Relaxed surfaces of Ba2CoMoO6 (Fm-3m)

Miller indices refer to the conventional cell with roughly a = 8.1 Å. A slab's termination, or an adsorbate's site, needn't be the most stable one. Unless it was free, the lattice is the bulk crystal's, which may come from another functional.

A (110) slab (12 Ba, 6 Co, 6 Mo and 36 O atoms, net moment 2 μB), relaxed in r2SCAN+U with the first 16 atoms held:
60
Lattice="9.9189 0 0 3.3066 9.3712 0 0 0 24.2472" pbc="T T F"
O 9.066 1.204 6.725
O 7.454 3.487 6.727
O 5.761 5.891 6.725
O 4.149 8.173 6.727
Mo 8.249 2.337 7.805
Mo 4.949 7.026 7.805
O 6.607 1.175 7.99
O 9.916 3.515 7.995
O 3.303 5.862 7.991
O 6.61 8.201 7.995
Ba 1.511 1.08 8.057
Ba 5.084 3.611 8.061
Ba 8.126 5.762 8.058
Ba 11.699 8.292 8.061
Co 11.559 4.682 8.321
Co 8.253 9.368 8.322
O 9.047 1.212 9.388
O 2.563 3.393 9.424
O 7.456 3.469 9.389
O 5.751 5.907 9.388
O 9.157 8.103 9.448
O 4.161 8.167 9.386
O 4.074 1.255 9.482
O 10.671 5.965 9.456
Ba 6.731 1.252 10.845
Ba 9.782 3.439 10.849
Ba 3.426 5.939 10.85
Ba 6.474 8.125 10.848
Co 9.911 0.002 10.873
O 1.728 1.24 10.891
Mo 3.314 2.328 10.881
O 4.869 3.461 10.887
Co 6.604 4.689 10.869
O 8.347 5.914 10.884
Mo 9.895 7.054 10.878
O 11.481 8.144 10.886
O 4.057 1.279 12.237
O 2.506 3.479 12.193
O 10.691 5.936 12.229
O 9.135 8.129 12.203
O 9.046 1.268 12.415
O 7.514 3.458 12.418
O 5.702 5.915 12.415
O 4.157 8.114 12.407
Co 4.938 0.001 13.479
Co 11.573 4.704 13.454
Ba 1.453 1.198 13.7
Ba 4.994 3.701 13.7
Ba 8.21 5.675 13.705
Ba 11.746 8.187 13.697
O 6.565 1.148 13.819
O 6.63 8.219 13.816
Mo 8.045 2.2 13.946
O 10.171 3.7 13.885
O 3.076 5.707 13.858
Mo 5.142 7.17 13.946
O 9.088 1.248 15.015
O 7.487 3.499 15.013
O 5.708 5.878 15.017
O 4.112 8.14 15.011
